Relaxed structures: LaSi on Cd2SeTe(110)

The contact is strained to fit the semiconductor's face, in one or more orientations, and the learned potential PET-MAD chose the terminations. DFT then relaxed each cell, with the semiconductor's middle held.

A periodic cell with two interfaces (Cd20La15Se14Si11Te11), relaxed in r2SCAN:
71
Lattice="0 6.3242 0 -9.0015 0 0 -0.4128 -1.5933 38.786" pbc="T T T"
Te -6.751 1.581 0
Te -2.25 1.581 0
Cd -4.501 6.213 0
Cd 0 6.213 0
Cd -6.751 3.273 2.25
Cd -2.25 3.273 2.25
Se -9.002 4.744 2.25
Se -4.501 4.744 2.25
Cd -9.002 -0.111 4.5
Cd -4.501 -0.111 4.5
Te -6.751 1.581 4.5
Te -2.25 1.581 4.5
Se -4.507 4.641 6.646
Cd -6.809 3.217 6.795
Cd -2.197 3.262 6.781
Se -8.999 4.774 6.78
Cd -4.577 -0.059 8.67
Cd -9.019 -0.137 9.065
Te -6.789 1.654 9.109
Te -2.266 1.666 9.115
Se -4.709 5.096 11.175
La -4.484 2.026 11.537
Se -0.581 5.127 11.472
Cd -0.97 2.488 11.923
La -7.057 4.986 13.023
Te -7.296 1.83 13.171
La -2.911 5.205 13.593
Si -2.538 1.978 13.905
La -0.229 0.618 15.645
La -4.926 2.125 15.578
Si -1.749 3.48 15.725
Si -6.009 5.325 15.787
Si -6.721 0.509 17.627
La -8.059 3.694 17.58
La -3.543 5.319 17.63
Si -2.279 2.1 17.661
La -0.296 0.451 19.546
Si -1.655 3.607 19.521
Si -6.143 5.4 19.546
La -4.833 2.171 19.679
La -8.095 3.52 21.389
Si -2.196 2.144 21.538
Si -6.668 0.319 21.554
La -3.393 5.302 21.614
Si -5.979 4.775 22.996
Si -1.31 3.526 23.387
La -0.356 0.437 23.487
La -4.717 2.091 23.647
Se -2.812 0.343 25.203
Se -7.135 0.746 25.45
La -7.706 3.765 25.604
Cd -2.453 3.911 25.69
Se -4.928 3.565 26.873
La -4.822 0.504 27.238
Se -0.736 3.13 27.584
Te -7.167 0.029 29.603
Te -2.688 0.074 29.688
Cd -0.454 4.616 29.668
Cd -4.924 4.927 30.459
Cd -7.268 1.606 31.953
Cd -2.578 1.672 32.001
Se -0.403 3.205 32.003
Se -4.936 3.003 32.167
Te -7.164 -0.013 34.286
Te -2.663 -0.013 34.286
Cd -4.914 4.62 34.286
Cd -0.413 4.62 34.286
Cd -7.164 1.68 36.536
Cd -2.663 1.68 36.536
Se -4.914 3.15 36.536
Se -0.413 3.15 36.536

A periodic cell with two interfaces (Cd32La28Se19Si24Te19), relaxed in r2SCAN:
122
Lattice="4.5008 6.3242 0 -9.0015 6.3242 0 1.3383 3.32 42.6483" pbc="T T T"
Te -2.25 1.58 0
Cd -4.501 6.213 0
Cd 0 6.213 0
Te -6.751 7.905 0
Te -2.25 7.905 0
Cd -4.501 12.537 0
Cd -2.25 3.273 2.25
Cd 2.25 3.273 2.25
Se -4.501 4.744 2.25
Se 0 4.744 2.25
Cd -2.25 9.598 2.25
Se -4.501 11.068 2.25
Cd -4.501 6.213 4.5
Cd 0 6.213 4.5
Te -6.751 7.905 4.5
Te -2.25 7.905 4.5
Te 2.25 7.905 4.5
Cd -4.501 12.537 4.5
Se -4.574 4.627 6.634
Se 0.066 4.68 6.663
Cd -6.669 9.609 6.71
Cd -2.255 3.285 6.825
Cd -2.319 9.523 6.827
Se -4.494 11.133 6.751
Cd -4.776 6.135 8.815
Cd 0.241 6.281 8.752
Cd 4.353 6.526 8.8
Te -2.261 7.536 8.793
Te -6.827 8.066 9.014
Te 2.159 8.339 9.425
Se -0.988 10.691 10.824
Se -4.674 11.516 11.076
Se 0.172 5.333 11.324
Te -4.193 7.735 11.765
La -1.083 7.958 11.928
La -6.819 9.6 11.961
La -2.886 4.688 12.108
La 2.886 7.133 12.713
La -2.644 11.245 13.301
Si -7.903 7.809 14.289
Si 0.649 9.027 14.317
Si -5.628 10.949 14.438
Si -1.86 6.076 14.638
La -4.636 7.929 14.683
Si -3.978 5.023 15.205
Si -1.658 8.439 15.203
Si 4.199 6.473 15.715
Si 1.896 3.296 15.84
La -1.211 3.184 15.883
La 1.015 6.314 15.898
La -6.421 6.76 17.043
La -4.141 9.986 17.057
La -2.464 6.43 17.695
La -0.171 9.577 17.695
La 3.59 6.91 18.821
La 1.309 3.752 18.887
Si -1.888 3.646 19.075
Si 0.367 6.802 19.079
Si -4.83 8.071 19.431
Si -2.602 11.241 19.42
Si -7.067 7.284 20.158
Si -4.827 10.431 20.17
Si -1.077 5.452 20.607
Si 1.181 8.596 20.597
La -4.278 5.3 20.823
La -2.02 8.474 20.829
La -0.466 2.642 21.892
La 1.824 5.775 21.897
La -5.542 8.555 22.582
La -3.257 11.731 22.579
La 0.509 8.999 23.803
La -1.658 5.917 23.895
Si -2.688 8.921 23.888
Si -0.408 12.042 23.934
Si 3.528 7.001 24.207
Si 1.22 3.768 24.302
Si 1.326 6.143 24.99
Si 3.471 9.403 25.02
Si -4.181 7.607 25.292
Si -1.906 10.679 25.397
La -5.116 10.653 25.751
La -2.766 13.694 25.927
La 0.832 11.263 26.845
Cd 2.156 7.886 26.938
La 0.323 4.465 27.427
Te -1.421 6.982 27.872
Te -6.128 9.053 28.516
Te -4.556 12.554 28.485
La -2.863 9.658 28.575
Cd 2.169 9.424 29.358
Se -0.39 10.891 29.471
Cd 0.295 3.729 30.626
Cd -0.693 6.438 30.692
La -5.487 6.974 30.912
Cd 3.471 6.437 31.254
Se -2.886 8.205 31.301
Se 1.364 7.99 31.495
Se -3.462 14.28 32.061
Te -0.985 5.072 33.534
Te -5.449 11.068 33.546
Te -0.873 11.299 33.523
Cd -3.055 9.529 33.652
Cd 1.374 9.555 33.693
Cd 1.151 3.364 34.11
Cd 3.555 6.496 35.795
Cd -0.878 12.867 35.846
Cd -0.925 6.61 35.889
Se 1.355 8.046 35.91
Se -3.168 8.081 35.904
Se -3.186 14.269 36.056
Cd 1.338 3.209 38.148
Te -0.912 4.9 38.148
Cd -3.163 9.533 38.148
Cd 1.338 9.533 38.148
Te -5.413 11.225 38.148
Te -0.912 11.225 38.148
Cd -0.912 6.593 40.398
Cd 3.589 6.593 40.398
Se -3.163 8.063 40.398
Se 1.338 8.063 40.398
Cd -0.912 12.918 40.398
Se -3.163 14.388 40.398

A periodic cell with two interfaces (Cd40La30Se25Si26Te23), relaxed in r2SCAN:
144
Lattice="9.0015 0 0 0 12.6484 0 -2.2365 0.494 38.5645" pbc="T T T"
Te 2.25 1.581 0
Te 6.751 1.581 0
Cd 0 6.213 0
Cd 4.501 6.213 0
Te 2.25 7.905 0
Te 6.751 7.905 0
Cd 0 12.537 0
Cd 4.501 12.537 0
Cd 2.25 3.273 2.25
Cd 6.751 3.273 2.25
Se 0 4.744 2.25
Se 4.501 4.744 2.25
Cd 2.25 9.598 2.25
Cd 6.751 9.598 2.25
Se 0 11.068 2.25
Se 4.501 11.068 2.25
Te 2.25 1.581 4.5
Te 6.751 1.581 4.5
Cd 0 6.213 4.5
Cd 4.501 6.213 4.5
Te 2.25 7.905 4.5
Te 6.751 7.905 4.5
Cd 0 12.537 4.5
Cd 4.501 12.537 4.5
Se -0.012 4.616 6.618
Se 4.488 4.63 6.628
Cd 6.812 9.653 6.733
Se 4.485 10.985 6.669
Se 0.039 11.104 6.747
Cd 2.229 3.158 6.839
Cd 2.215 9.52 6.831
Cd 6.739 3.145 6.885
Cd 4.613 6.345 8.582
Cd 4.473 12.688 8.681
Cd 0.093 6.029 8.801
Cd -0.135 12.704 8.887
Te 6.925 7.936 9.021
Te 2.212 1.65 9.202
Te 2.27 7.893 9.157
Te 6.628 1.685 9.276
Se -0.275 4.221 10.835
Se 4.474 11.206 10.924
Se -0.374 11.022 11.038
Te 4.891 5.097 11.151
Cd 5.066 8.445 11.388
La 2.127 9.873 11.906
La 2.301 3.549 11.961
La 7.816 6.684 12.136
Cd 0.583 0.469 12.575
La 6.466 2.818 12.709
Cd 3.629 0.458 13.043
Te 1.701 6.931 13.195
La 6.499 11.002 13.195
La 4.653 6.721 14.19
Se 3.786 3.699 14.537
Si 7.089 8.453 14.479
Si 7.562 0.738 14.611
Si 7.346 4.921 14.617
Cd 3.582 10.768 14.86
La 1.382 0.676 15.685
La 0.909 9.009 15.729
Si 7.69 2.817 15.772
La 1.218 4.851 15.758
Si 7.538 6.793 16.078
Si 7.758 11.479 16.069
La 5.387 0.613 16.949
La 5.392 4.645 17.122
La 5.594 9.149 17.117
Si 3.022 6.943 17.374
Si 2.956 11.117 17.477
Si 2.836 2.633 17.65
La -0.148 2.615 18.599
Si 2.428 9.003 18.735
Si 2.375 4.813 18.782
La -0.043 6.924 18.765
La -0.061 11.104 18.761
Si 2.342 0.528 18.869
Si 6.813 0.551 20.055
Si 6.801 4.808 20.082
Si 6.952 9.014 20.19
La 4.302 2.65 20.294
La 4.343 6.913 20.273
La 4.366 11.136 20.258
Si 7.341 2.691 21.223
Si 7.456 6.874 21.532
Si 7.468 11.117 21.559
La 0.978 9.007 21.76
La 0.923 0.666 21.892
La 0.895 4.721 21.915
La 5.6 9.026 23.073
La 5.73 0.606 23.211
Si 3.223 2.654 23.228
Si 3.083 6.912 23.229
Si 3.159 11.146 23.15
La 5.785 4.737 23.264
Si -0.934 2.705 23.378
Si 2.697 9.069 24.273
Si 2.742 0.55 24.359
Si 2.788 4.757 24.352
La 0.383 6.912 25.335
La 0.1 11.177 25.291
Se 6.92 8.818 25.614
Si 6.868 0.622 25.999
La 0.217 2.717 25.973
La 4.317 7.024 26.245
La 4.536 11.06 26.225
La 4.404 2.707 26.321
Te 6.825 4.966 26.489
Se 2.047 9.117 26.579
Se 2.208 0.421 26.792
Se 2.156 5.127 27.292
Se 7.107 11.591 27.679
Te -0.019 8.428 29.339
Te 4.459 8.404 29.338
Te -0.012 2.286 29.409
Te 4.617 2.103 29.534
Cd 2.136 6.647 29.605
Cd 6.912 0.466 29.862
Cd 2.219 0.782 30.034
Cd 6.759 7.033 30.077
Cd 0.015 9.947 31.692
Cd 4.503 10.032 31.732
Cd 0.043 3.759 31.786
Cd 4.489 3.756 31.796
Se 2.244 11.506 31.826
Se 2.274 5.226 31.855
Se 6.756 5.174 31.899
Se 6.777 11.457 31.912
Te 0.014 2.075 34.064
Te 4.515 2.075 34.064
Cd 2.264 6.707 34.064
Cd 6.765 6.707 34.064
Te 0.014 8.399 34.064
Te 4.515 8.399 34.064
Cd 2.264 13.031 34.064
Cd 6.765 13.031 34.064
Cd 0.014 3.767 36.314
Cd 4.515 3.767 36.314
Se 2.264 5.238 36.314
Se 6.765 5.238 36.314
Cd 0.014 10.092 36.314
Cd 4.515 10.092 36.314
Se 2.264 11.562 36.314
Se 6.765 11.562 36.314
